Relaxed point defects in La6Ba8H32Se (R-3)

Each is one defect in a periodic cell, named by the atoms that it adds and removes. Nearby atoms may have rearranged, and its site needn't be the most stable one. Unless it was free, the lattice is the bulk crystal's, which may come from another functional.

K in place of one Ba atom (Ba15H64KLa12Se2, charge +1), loosely relaxed in r2SCAN+rVV10:
94
Lattice="-5.5901 -9.6823 0 -11.1801 0 0 0 -6.4549 -13.8022" pbc="T T T"
H -8.747 -15.098 -13.768
H -10.465 -9.671 -13.754
H -2.558 -8.562 -13.692
H -12.025 -15.211 -12.794
H -8.728 -12.53 -12.812
H -12.77 -10.815 -12.684
K -4.058 -11.916 -12.207
Ba -8.16 -10.016 -12.219
Ba -4.595 -7.214 -12.202
La -7.233 -14.194 -12.056
La -11.892 -8.771 -12.054
La -8.646 -5.983 -12.045
Ba -11.215 -12.855 -11.915
H -6.585 -12.004 -11.33
H -7.07 -7.718 -11.33
H -9.823 -7.942 -11.244
H -1.975 -6.882 -11.211
H -9.384 -14.695 -11.141
H -16.196 -14.527 -11.098
H -13.605 -13.602 -11.109
H -10.475 -10.411 -11.126
H -5.922 -9.76 -10.529
H -5.299 -9.75 -10.059
H -9.314 -12.516 -9.67
H -11.835 -8.863 -9.7
H -8.657 -5.825 -9.671
H -6.137 -5.049 -9.674
H -1.753 -4.626 -9.678
H -12.404 -11.414 -9.596
H -4.477 -7.354 -9.559
H -15.125 -11.618 -9.519
H -8.107 -9.994 -9.549
La -13.636 -13.371 -8.764
Ba -11.127 -6.408 -8.811
La -10.303 -10.496 -8.732
La -3.863 -5.126 -8.738
Ba -6.507 -11.964 -8.621
Ba -7.027 -7.676 -8.59
Ba -14.17 -9.378 -8.436
H -9.569 -8.391 -7.996
H -2.417 -6.815 -7.965
H -10.22 -4.092 -7.991
H -5.503 -9.671 -7.713
Se -11.136 -12.901 -6.958
H -11.789 -9.632 -6.972
H -8.045 -5.423 -7.034
H -2.383 -4.273 -6.998
H -14.268 -11.815 -6.909
H -8.662 -10.693 -6.891
H -4.878 -6.488 -6.925
H -11.141 -6.439 -6.125
H -6.45 -11.985 -5.922
H -14.26 -9.283 -5.885
H -7.114 -7.752 -5.93
Ba -9.633 -8.471 -5.308
Ba -2.467 -6.711 -5.284
Ba -10.143 -4.117 -5.312
La -6.396 -5.643 -5.186
La -3.036 -2.74 -5.161
La -12.812 -10.987 -5.143
Ba -5.561 -9.678 -4.987
H -12.138 -8.823 -4.361
H -8.601 -6.124 -4.385
H -4.325 -4.625 -4.273
H -1.514 -4.394 -4.33
H -7.388 -3.597 -4.274
H -14.937 -11.492 -4.21
H -10.541 -11.149 -4.245
H -8.029 -10.327 -4.192
H -4.887 -7.219 -4.214
H -6.265 -5.688 -2.813
H -3.095 -2.586 -2.753
H -7.35 -1.4 -2.772
H -14.884 -9.297 -2.715
H -6.826 -8.289 -2.721
H -0.591 -1.802 -2.676
H -9.609 -8.525 -2.602
H -13.708 -6.734 -2.601
H -10.168 -4.064 -2.59
Ba -5.576 -3.251 -2.16
La -8.078 -10.163 -1.81
La -4.757 -7.261 -1.831
La -9.474 -1.907 -1.84
Ba -12.175 -8.751 -1.673
Ba -8.67 -6.179 -1.689
Ba -12.703 -4.43 -1.607
H -7.959 -3.6 -1.055
H -4.097 -5.105 -1.042
H -4.709 -1 -1.029
H -11.183 -6.431 -0.805
H -6.375 -6.514 -0.189
H -14.219 -7.611 -0.068
H -7.975 -1.092 -0.065
Se -16.739 -9.679 -0.042

K in place of one Ba atom (Ba15H64KLa12Se2, atomic moments summing to 0.3 μB), loosely relaxed in r2SCAN+rVV10:
94
Lattice="-5.5901 -9.6823 0 -11.1801 0 0 0 -6.4549 -13.8022" pbc="T T T"
H -8.721 -15.096 -13.775
H -10.485 -9.703 -13.795
H -12.036 -15.23 -12.787
H -8.728 -12.52 -12.813
H -12.696 -10.877 -12.755
K -4.004 -11.824 -12.161
Ba -8.196 -9.995 -12.205
Ba -4.515 -7.245 -12.171
La -7.213 -14.181 -12.059
La -11.943 -8.807 -12.054
La -8.649 -5.99 -12.043
Ba -11.21 -12.88 -11.914
H -6.582 -11.987 -11.336
H -7.065 -7.717 -11.334
H -9.852 -7.911 -11.155
H -1.891 -6.809 -11.18
H -9.359 -14.69 -11.134
H -16.18 -14.499 -11.098
H -13.603 -13.614 -11.1
H -10.468 -10.438 -11.12
H -5.945 -9.733 -10.508
H -5.317 -9.73 -10.048
H -11.82 -8.891 -9.674
H -8.66 -5.828 -9.663
H -1.749 -4.604 -9.671
H -9.304 -12.514 -9.649
H -12.388 -11.464 -9.585
H -6.142 -5.041 -9.641
H -15.152 -11.682 -9.459
H -8.113 -9.996 -9.541
H -4.522 -7.303 -9.519
Ba -11.138 -6.437 -8.862
La -13.64 -13.383 -8.756
La -10.309 -10.495 -8.74
La -3.876 -5.128 -8.744
Ba -6.507 -11.962 -8.626
Ba -7.032 -7.67 -8.598
Ba -14.185 -9.395 -8.527
H -9.569 -8.39 -7.983
H -2.427 -6.816 -7.969
H -10.235 -4.124 -7.985
H -5.519 -9.668 -7.706
H -11.793 -9.641 -6.975
H -8.04 -5.424 -7.013
H -2.394 -4.271 -6.988
Se -11.137 -12.9 -6.947
H -14.277 -11.843 -6.891
H -8.667 -10.694 -6.885
H -4.882 -6.467 -6.905
H -11.147 -6.447 -6.137
H -6.456 -11.986 -5.922
H -14.261 -9.286 -5.897
H -7.117 -7.745 -5.925
Ba -9.645 -8.475 -5.316
Ba -2.472 -6.727 -5.297
Ba -10.156 -4.13 -5.315
La -12.812 -10.977 -5.15
La -6.397 -5.634 -5.171
La -3.047 -2.738 -5.154
Ba -5.553 -9.673 -5.007
H -12.14 -8.821 -4.357
H -8.609 -6.124 -4.38
H -4.329 -4.62 -4.262
H -1.522 -4.398 -4.343
H -7.397 -3.596 -4.272
H -14.943 -11.498 -4.213
H -10.547 -11.139 -4.244
H -8.028 -10.321 -4.211
H -4.886 -7.215 -4.21
H -6.267 -5.682 -2.803
H -3.095 -2.577 -2.766
H -7.36 -1.407 -2.771
H -14.898 -9.303 -2.727
H -6.823 -8.269 -2.74
H -0.584 -1.782 -2.716
H -9.618 -8.51 -2.605
H -13.707 -6.752 -2.606
H -10.172 -4.065 -2.606
Ba -5.566 -3.242 -2.151
La -8.066 -10.159 -1.827
La -4.747 -7.262 -1.821
La -9.49 -1.913 -1.832
Ba -12.176 -8.767 -1.655
Ba -8.682 -6.167 -1.681
Ba -12.707 -4.423 -1.601
H -4.096 -5.114 -1.051
H -7.958 -3.597 -1.053
H -4.696 -0.992 -1.033
H -11.183 -6.449 -0.822
H -6.379 -6.488 -0.2
Se -16.739 -9.664 -0.052
H -14.212 -7.608 -0.066
H -7.994 -1.097 -0.073
H -2.477 -2.116 -0.024

K in place of one Ba atom (Ba31H128KLa24Se4, charge -1), relaxed in r2SCAN+rVV10:
188
Lattice="0 12.9097 6.9011 11.1801 -6.4549 6.9011 11.1801 6.4549 -6.9011" pbc="T T T"
H 12.438 5.007 -4.22
H 9.298 6.066 -4.219
H 11.719 8.06 -4.136
H 10.497 3.987 -2.726
H 13.651 7.086 -2.714
H 9.377 8.263 -2.718
H 14.225 2.897 -2.582
H 6.564 5.587 -2.573
H 12.74 10.868 -2.513
Ba 11.174 6.451 -1.939
La 12.01 2.397 -1.803
La 7.252 7.759 -1.805
La 14.26 9.206 -1.819
Ba 10.21 10.59 -1.673
Ba 8.082 3.52 -1.623
Ba 15.267 5.263 -1.635
H 12.741 4.501 -1.045
H 8.712 6.071 -1.045
H 12.078 8.764 -1.038
H 5.587 3.222 -0.786
H 16.759 3.224 -0.789
H 11.181 12.915 -0.788
H 2.539 2.04 -0.062
Se 11.181 0 -0.001
H 19.199 1.04 0.048
H 8.046 1.051 0.041
H 13.663 2.188 0.047
H 10.519 3.247 -0.046
H 17.42 6.427 0.04
H 14.283 7.488 -0.046
H 8.735 8.621 -0.048
Se 16.77 9.68 0.004
H 8.084 11.894 0.046
H 11.836 16.106 0.045
Se 11.173 19.34 -0.008
H 6.272 6.446 0.051
H 13.624 10.728 0.065
H 11.18 6.453 0.798
H 4.692 0.901 1.049
H 15.862 0.902 1.045
H 8.042 3.599 1.049
H 19.22 3.602 1.033
H 4.09 5.229 1.048
H 15.208 5.171 1.041
H 10.281 10.583 1.031
H 13.655 13.287 1.042
H 9.62 14.853 1.042
Ba 6.582 -0.906 1.627
Ba 17.773 -0.911 1.638
Ba 12.679 4.427 1.624
Ba 19.903 6.135 1.621
Ba 8.668 6.166 1.625
Ba 12.187 8.769 1.616
Ba 7.095 14.113 1.623
Ba 14.261 15.856 1.618
K 1.517 4.503 1.653
La 2.479 0.49 1.799
La 13.673 0.477 1.81
La 9.509 1.919 1.805
La 20.709 1.92 1.791
La 4.773 7.3 1.808
La 15.944 7.28 1.796
La 8.094 10.167 1.788
La 15.109 11.6 1.798
La 10.347 16.963 1.798
Ba 5.531 3.248 1.929
Ba 16.781 3.228 1.924
Ba 11.187 12.907 1.905
H 4.027 -1.188 2.575
H 15.214 -1.184 2.59
H 10.188 4.087 2.582
H 21.323 4.055 2.578
H 13.728 6.779 2.578
H 2.618 6.896 2.618
H 9.632 8.498 2.575
H 15.782 13.771 2.582
H 8.13 16.456 2.58
H 12.435 -1.431 2.668
H 9.301 -0.377 2.672
H 7.368 1.422 2.72
H 18.562 1.41 2.717
H 11.785 1.804 2.681
H 3.105 2.562 2.726
H 14.305 2.588 2.718
H 6.282 5.691 2.741
H 17.452 5.686 2.719
H 6.869 8.273 2.699
H 18.019 8.259 2.697
H 3.765 9.344 2.697
H 14.912 9.306 2.692
H 12.971 11.094 2.728
H 6.207 11.489 2.681
H 17.378 11.475 2.691
H 8.724 12.272 2.719
H 11.856 15.358 2.722
H 10.491 -2.453 4.161
H 13.645 0.648 4.181
H 4.984 1.43 4.214
H 16.165 1.439 4.204
H 9.391 1.805 4.177
H 7.461 3.601 4.221
H 18.617 3.6 4.209
H 4.362 4.654 4.248
H 15.522 4.664 4.206
H 4.935 7.23 4.195
H 16.095 7.225 4.174
H 8.061 10.327 4.169
H 19.236 10.321 4.179
H 10.578 11.111 4.21
H 3.805 11.502 4.174
H 14.982 11.495 4.178
H 13.044 13.28 4.217
H 9.931 14.331 4.209
H 14.232 -3.554 4.312
H 6.571 -0.859 4.314
H 12.735 4.422 4.316
H 8.649 6.127 4.325
H 19.822 6.133 4.32
H 0.988 8.824 4.323
H 12.173 8.82 4.32
H 7.153 14.098 4.317
H 18.317 14.086 4.32
Ba 11.188 -0.025 5.019
Ba 5.589 9.687 4.975
Ba 16.774 9.68 4.976
La 12.008 -4.058 5.115
La 7.248 1.306 5.098
La 14.285 2.753 5.096
La 6.43 5.625 5.109
La 17.614 5.632 5.093
La 1.665 10.986 5.095
La 12.844 10.987 5.102
La 8.69 12.431 5.096
La 19.868 12.426 5.103
Ba 2.506 6.721 5.246
Ba 8.09 -2.946 5.267
Ba 15.229 -1.214 5.325
Ba 10.181 4.127 5.279
Ba 13.69 6.744 5.272
Ba 9.678 8.478 5.268
Ba 20.867 8.477 5.267
Ba 4.571 13.825 5.279
Ba 15.768 13.821 5.278
H 12.727 -1.971 5.826
H 8.699 -0.384 5.847
H 12.101 2.332 5.847
H 7.158 7.74 5.862
H 18.337 7.741 5.855
H 3.126 9.301 5.852
H 14.305 9.305 5.859
H 6.502 12.009 5.854
H 17.672 12.002 5.86
H 11.183 6.452 6.112
H 10.383 -3.293 6.748
H 14.317 1.082 6.847
H 8.724 2.179 6.845
H 16.118 6.49 6.846
H 8.695 10.71 6.845
Se 16.782 3.246 6.895
H 13.636 4.297 6.938
H 4.945 6.476 6.865
H 11.837 9.656 6.944
H 19.866 10.7 6.852
H 3.148 11.833 6.856
H 14.325 11.853 6.856
H 8.086 5.423 6.957
H 11.141 0.074 7.646
H 5.59 9.68 7.688
H 16.769 9.683 7.687
H 10.276 4.124 7.948
H 13.645 6.839 7.942
H 9.62 8.397 7.94
Ba 12.203 2.28 8.526
Ba 7.094 7.653 8.532
Ba 14.261 9.399 8.542
La 8.087 3.696 8.702
La 15.111 5.156 8.701
La 10.347 10.508 8.701
Ba 11.18 6.448 8.837
H 9.623 2.04 9.485
H 15.786 7.322 9.477
H 8.127 10.004 9.47
H 12.976 4.638 9.619
H 8.711 5.805 9.626
H 11.855 8.909 9.627
H 10.571 4.652 11.113
H 13.033 6.82 11.097
H 9.921 7.865 11.093
